Relaxed crystal structures

MnCoB (Pmma), relaxed in r2SCAN:
{"group": "Pmma", "cell": {"a": 2.932, "b": 2.889, "c": 13.591}, "sites": [["B", "2e", 0.25, 0, 0.0356], ["Mn", "2f", 0.25, 0.5, 0.9122], ["Co", "2e", 0.25, 0, 0.1951], ["Mn", "2f", 0.25, 0.5, 0.7029], ["Co", "2e", 0.25, 0, 0.4162], ["B", "2f", 0.25, 0.5, 0.5361]]}

MnCoB (Amm2), relaxed in r2SCAN:
{"group": "Amm2", "cell": {"a": 2.932, "b": 2.903, "c": 13.56}, "sites": [["B", "2a", 0, 0, 0.036], ["Mn", "2b", 0.5, 0, 0.5876], ["Co", "2a", 0, 0, 0.1955], ["Mn", "2b", 0.5, 0, 0.7977], ["Co", "2a", 0, 0, 0.4164], ["B", "2b", 0.5, 0, 0.9649]]}

MnCo2B (Pna21), relaxed in r2SCAN:
{"group": "Pna2_1", "cell": {"a": 5.422, "b": 4.343, "c": 6.698}, "sites": [["Mn", "4a", 0.1769, 0.355, 0.056], ["Co", "4a", 0.1758, 0.3545, 0.4438], ["Co", "4a", 0.0179, 0.8907, 0.2579], ["B", "4a", 0.8816, 0.4305, 0.2542]]}

LaMn3Co9B6 (R3m), relaxed in r2SCAN:
{"group": "R3m", "cell": {"a": 9.584, "c": 7.411}, "sites": [["La", "3a", 0, 0, 0], ["Co", "18c", 0.3623, -0.0077, 0.5348], ["Mn", "9b", 0.095, 0.905, 0.3809], ["Co", "9b", 0.9114, 0.0886, 0.6419], ["B", "9b", 0.1422, 0.8578, 0.666], ["B", "9b", 0.8416, 0.1584, 0.4165]]}

Mn3Co3BP2 (P-62m), relaxed in r2SCAN:
{"group": "P-62m", "cell": {"a": 5.801, "c": 3.303}, "sites": [["Mn", "3g", 0.6047, 0, 0.5], ["Co", "3f", 0.2422, 0, 0], ["P", "2c", "1/3", "2/3", 0], ["B", "1b", 0, 0, 0.5]]}

MnCoB (P-62m), relaxed in PBE:
{"group": "P-62m", "cell": {"a": 5.759, "c": 2.921}, "sites": [["Mn", "3g", 0.5902, 0, 0.5], ["Co", "3f", 0.2509, 0, 0], ["B", "2c", "1/3", "2/3", 0], ["B", "1b", 0, 0, 0.5]]}

Mn3Co3BeB2 (P-6), relaxed in PBE:
{"group": "P-6", "cell": {"a": 5.928, "c": 2.842}, "sites": [["Mn", "3k", 0.6069, 0.0239, 0.5], ["Co", "3j", 0.248, -0.001, 0], ["Be", "1c", "1/3", "2/3", 0], ["B", "1e", "2/3", "1/3", 0], ["B", "1b", 0, 0, 0.5]]}

Mn3Co3B2C (P-62m), relaxed in r2SCAN:
{"group": "P-62m", "cell": {"a": 5.801, "c": 2.856}, "sites": [["Mn", "3g", 0.5912, 0, 0.5], ["Co", "3f", 0.246, 0, 0], ["B", "2c", "1/3", "2/3", 0], ["C", "1b", 0, 0, 0.5]]}

Mn3Co3B2C (P-6), relaxed in r2SCAN:
{"group": "P-6", "cell": {"a": 5.726, "c": 2.929}, "sites": [["Mn", "3k", 0.589, -0.0085, 0.5], ["Co", "3j", 0.2538, 0.0006, 0], ["C", "1c", "1/3", "2/3", 0], ["B", "1e", "2/3", "1/3", 0], ["B", "1b", 0, 0, 0.5]]}
